Relaxed surfaces of InTlCl2 (P213)

Miller indices refer to the conventional cell with roughly a = 7.6 Å. A slab's termination, or an adsorbate's site, needn't be the most stable one. Unless it was free, the lattice is the bulk crystal's, which may come from another functional.

A (100) slab (16 Cl, 8 In and 8 Tl atoms), relaxed in r2SCAN+rVV10 with the first 12 atoms held:
32
Lattice="7.6013 0 0 0 7.6013 0 0 0 29.2812" pbc="T T F"
Cl 0.069 3.87 12.671
Cl 7.541 7.541 12.68
Cl 3.74 3.861 12.801
Cl 3.87 7.532 12.809
Tl 5.865 2.064 14.477
In 5.54 5.862 14.48
In 2.061 2.061 14.801
Tl 1.736 5.865 14.805
Cl 3.861 0.061 16.48
Cl 3.732 3.732 16.472
Cl 7.532 0.069 16.61
Cl 0.061 3.74 16.602
In 1.928 2.025 7.431
Tl 1.915 5.817 7.475
Cl 0.078 0.172 8.826
Cl 3.755 0.17 8.804
Cl 0.101 3.8 8.916
Cl 3.726 3.795 8.904
In 5.718 2.068 10.282
Tl 5.723 5.914 10.502
Tl 1.913 1.668 11.142
In 1.924 5.47 11.164
In 5.677 1.669 18.118
Tl 5.688 5.469 18.139
Tl 1.878 2.114 18.779
In 1.883 5.869 18.999
Cl 3.876 7.595 20.377
Cl 7.5 7.6 20.365
Cl 3.846 3.971 20.477
Cl 7.523 3.973 20.456
Tl 5.686 2.017 21.807
In 5.674 5.825 21.85

A (110) slab (16 Cl, 8 In and 8 Tl atoms), relaxed in r2SCAN+rVV10 with the first 8 atoms held:
32
Lattice="7.6013 0 0 0 10.7499 0 0 0 25.1381" pbc="T T F"
Tl 5.537 0 12.246
Cl 3.861 2.773 12.477
Tl 5.865 5.607 12.477
Cl 0.069 8.16 12.477
In 1.74 10.523 12.477
Cl 7.532 2.687 12.575
Cl 3.74 8.062 12.563
In 2.061 5.375 12.705
Cl 0.661 8.403 7.364
In 1.527 0.222 7.671
In 6.244 8.06 9.246
Cl 4.014 5.03 9.634
In 5.958 3.112 9.68
Cl 3.567 10.658 9.689
Cl 0.02 5.409 9.781
Tl 2.424 7.622 9.842
Cl 7.599 10.632 9.964
Tl 2.009 2.784 10.125
In 5.885 2.729 14.929
Cl 0.151 5.28 15.084
Cl 3.732 5.414 15.093
In 5.797 8.315 15.096
Tl 2.02 2.286 15.208
Cl 3.919 10.627 15.161
Cl 7.505 10.692 15.355
Tl 2.096 8.124 15.651
Tl 5.56 5.383 17.526
Cl 0.018 2.841 17.739
Cl 4.335 8.229 17.727
Tl 5.422 0.436 17.778
Cl 3.628 3.032 17.847
In 1.661 4.963 17.807

A (201) slab (24 Cl, 12 In and 12 Tl atoms), relaxed in r2SCAN+rVV10 with the first 18 atoms held:
48
Lattice="7.6013 0 0 0 16.9971 0 0 0 24.4545" pbc="T T F"
In 5.54 1.065 10.456
In 1.74 9.133 10.599
Tl 1.736 0.923 10.747
Cl 0.069 6.891 11.347
Cl 3.732 15.267 11.285
Cl 0.061 15.216 11.405
Cl 3.74 6.826 11.459
In 5.862 12.676 12.012
Tl 5.865 4.469 12.154
Tl 2.064 12.528 12.301
In 2.061 4.321 12.443
Cl 7.541 10.171 12.996
Cl 3.861 1.781 13.05
Cl 3.87 10.106 13.108
Cl 7.532 1.731 13.17
Tl 5.537 16.074 13.707
In 5.54 7.864 13.855
In 1.74 15.932 13.999
In 1.83 2.102 7.411
Tl 1.895 10.742 7.521
Cl 3.757 8.332 8.04
Cl 0.092 0.076 8.089
Cl 7.585 8.375 8.12
Cl 3.692 0.104 8.171
In 5.679 6.369 8.753
Tl 5.782 14.698 8.935
Tl 1.901 5.742 8.98
In 1.97 14.711 8.973
Cl 3.812 12.066 9.442
Cl 7.598 11.989 9.616
Cl 0.034 3.369 9.715
Cl 3.75 3.374 9.866
Tl 5.529 9.691 10.195
Tl 1.729 7.307 14.26
Cl 7.551 13.623 14.589
Cl 3.834 13.628 14.739
Cl 3.798 5.008 14.839
Cl 0.012 4.931 15.012
Tl 1.981 2.299 15.52
In 5.771 2.286 15.481
Tl 5.702 11.255 15.475
In 1.878 10.628 15.701
Cl 3.784 8.622 16.334
Cl 7.493 16.893 16.284
Cl 7.558 8.665 16.414
Cl 3.893 16.921 16.366
Tl 5.696 6.255 16.933
In 5.631 14.895 17.043

A (221) slab (40 Cl, 20 In and 20 Tl atoms), relaxed in r2SCAN+rVV10 with the first 31 atoms held:
80
Lattice="10.7499 0 0 5.3749 16.1248 0 0 0 26.9617" pbc="T T F"
Tl 13.669 14.488 11.109
Tl 8.062 14.101 11.218
In 5.375 6.347 11.322
Cl 10.75 16.092 11.573
Cl 0.097 0.065 11.711
Cl 2.687 7.977 11.748
Cl 7.977 8.12 11.708
Tl 10.75 9.777 12.048
In 8.062 2.019 12.16
In 2.46 1.64 12.268
Tl 5.143 10.009 12.376
Cl 10.75 3.555 12.854
Cl 5.461 3.64 12.975
Cl 8.062 11.548 13.023
Cl 13.34 11.711 12.978
In 10.977 13.286 13.534
Tl 8.294 5.529 13.643
Tl 2.687 5.143 13.752
In 5.375 13.513 13.856
Cl 5.375 7.134 14.107
Cl 10.847 7.232 14.244
Cl 7.977 15.286 14.242
Cl 13.437 15.143 14.282
Tl 5.375 0.819 14.582
In 8.062 9.186 14.694
In 13.21 8.807 14.801
Tl 10.518 1.05 14.91
Cl 10.75 10.721 15.387
Cl 7.965 2.752 15.511
Cl 5.461 10.807 15.509
Cl 2.687 2.59 15.557
In 8.007 3.791 7.645
Tl 10.576 11.729 7.678
Cl 5.674 5.331 7.963
Cl 7.897 13.39 7.955
Cl 10.56 5.431 8.125
Cl 13.224 13.289 8.087
In 5.799 15.085 8.403
Tl 2.918 7.013 8.604
Tl 8.151 7.415 8.742
In 10.984 15.365 8.723
Cl 10.963 9.014 9.005
Cl 5.309 9.111 9.096
Cl 2.603 0.797 9.233
Cl 7.888 1 9.239
Tl 10.878 2.655 9.613
In 7.482 10.857 9.554
In 13.606 10.971 9.728
Tl 5.014 2.86 9.877
Cl 2.531 4.548 10.45
Cl 5.389 12.565 10.355
Cl 8.047 4.429 10.457
Cl 10.725 12.608 10.489
In 10.867 6.21 10.963
In 5.542 4.342 15.966
Tl 8.253 12.567 16.178
Tl 13.572 12.239 16.255
In 10.77 4.405 16.456
Cl 5.335 14.284 16.625
Cl 7.966 6.135 16.73
Cl 2.654 6.304 16.787
Cl 10.797 14.311 16.794
In 2.835 0.04 17.183
Tl 5.52 7.936 17.221
Tl 10.35 8.119 17.302
In 12.992 16.009 17.415
Cl 5.379 1.716 17.936
Cl 10.804 1.879 18.007
Cl 7.971 9.913 18.029
Cl 13.027 9.727 18.168
Tl 2.972 3.55 18.574
Tl 7.893 3.855 18.75
In 5.776 11.408 18.781
In 11.064 11.998 18.885
Cl 10.837 5.465 19.104
Cl 5.304 5.428 19.159
Cl 7.626 13.381 19.225
Cl 13.373 13.473 19.226
Tl 5.199 15.251 19.402
In 2.558 7.117 19.502

A (111) slab (24 Cl, 12 In and 12 Tl atoms), relaxed in r2SCAN+rVV10 with the first 21 atoms held:
48
Lattice="10.7499 0 0 5.3749 9.3097 0 0 0 28.2797" pbc="T T F"
In 10.75 6.206 11.589
Cl 5.375 3.103 12.302
Cl 10.836 3.153 12.442
Cl 8.062 7.659 12.442
Cl 13.352 7.808 12.442
Tl 0 0 13.221
Tl 5.143 0.134 13.599
Tl 8.062 4.387 13.599
Tl 2.919 4.789 13.599
Cl 10.75 6.206 14.482
Cl 8.062 1.439 14.642
Cl 2.59 1.608 14.642
Cl 5.472 6.263 14.642
In 10.977 2.972 15.606
In 7.835 7.627 15.606
In 13.437 8.021 15.606
In 5.375 3.103 15.977
Cl 0 0 16.691
Cl 5.461 0.049 16.831
Cl 2.687 4.556 16.831
Cl 7.977 4.704 16.831
In 0 0 7.271
Cl 8.213 1.427 8.16
Cl 2.504 1.484 8.16
Cl 5.408 6.399 8.16
Tl 5.375 3.103 8.618
Tl 10.604 3.141 9.34
Tl 13.478 7.612 9.34
Tl 8.169 7.866 9.34
Cl 0 0 10.128
Cl 5.416 0.132 10.232
Cl 2.781 4.554 10.232
Cl 7.928 4.624 10.232
In 7.776 1.538 11.162
In 2.819 1.807 11.162
In 5.53 5.965 11.162
Tl 10.75 6.206 17.453
Tl 2.675 1.35 17.948
Tl 8.243 1.642 17.948
Tl 5.206 6.318 17.948
Cl 5.375 3.103 18.75
Cl 10.789 3.247 18.989
Cl 8.167 7.653 18.989
Cl 13.293 7.72 18.989
In 13.016 4.776 20.009
In 8.378 4.959 20.009
In 10.856 8.884 20.009
Cl 10.75 6.206 20.982

A (211) slab (32 Cl, 16 In and 16 Tl atoms), relaxed in r2SCAN+rVV10 with the first 24 atoms held:
64
Lattice="10.7499 0 0 0 13.1659 0 0 0 26.8061" pbc="T T F"
Tl 0 9.969 11.531
Cl 5.375 0.035 11.7
In 5.602 3.199 11.667
Cl 5.375 6.623 11.686
Cl 0.086 0.035 11.848
Cl 0.097 6.623 11.855
Tl 5.143 9.969 11.932
In 0 3.199 12.061
In 2.46 7.587 13.219
Tl 8.062 0.813 13.35
Cl 8.062 4.284 13.35
Cl 2.602 4.424 13.4
In 8.062 7.958 13.35
Cl 8.062 10.852 13.35
Cl 2.59 11.011 13.406
Tl 2.919 1.192 13.484
Tl 5.375 5.58 14.634
Cl 0 2.234 14.789
Cl 0 8.812 14.803
In 0.227 11.976 14.771
Cl 5.472 2.234 14.958
Tl 10.518 5.58 15.036
Cl 5.461 8.812 14.951
In 5.375 11.976 15.164
Cl 2.693 6.574 7.486
Tl 2.752 9.748 7.577
In 0.232 7.178 8.565
Cl 0.297 11.234 8.633
Cl 10.67 4.448 8.723
Cl 5.34 11.027 8.669
Tl 5.512 1.126 8.767
In 5.287 7.205 8.812
Tl 10.506 1.201 8.948
Cl 5.51 4.327 8.859
Cl 2.692 1.798 9.839
In 7.86 11.554 9.784
Tl 2.681 4.878 10.188
Cl 2.694 8.634 10.318
Cl 7.998 8.903 10.329
Cl 7.985 2.235 10.417
Tl 8.228 5.472 10.356
In 2.636 12.148 10.459
In 7.882 3.311 16.202
Tl 2.772 9.582 16.25
Cl 2.675 6.502 16.438
Tl 8.233 9.829 16.394
Cl 2.659 12.975 16.425
Cl 7.973 6.628 16.496
Cl 7.909 13.131 16.534
In 2.661 3.747 16.704
Tl 10.47 1.251 17.811
Cl 5.48 4.496 17.915
Cl 0.095 4.374 17.97
In 5.48 7.593 18.031
Cl 5.343 11.082 17.973
Tl 5.446 1.374 18.07
Cl 10.691 11.009 18.094
In 0.186 8.079 18.437
In 2.597 11.854 19.235
Tl 8.27 5.165 19.316
Cl 8.027 2.21 19.37
Cl 2.626 9.112 19.428
Cl 7.976 8.86 19.464
In 7.853 11.604 19.514
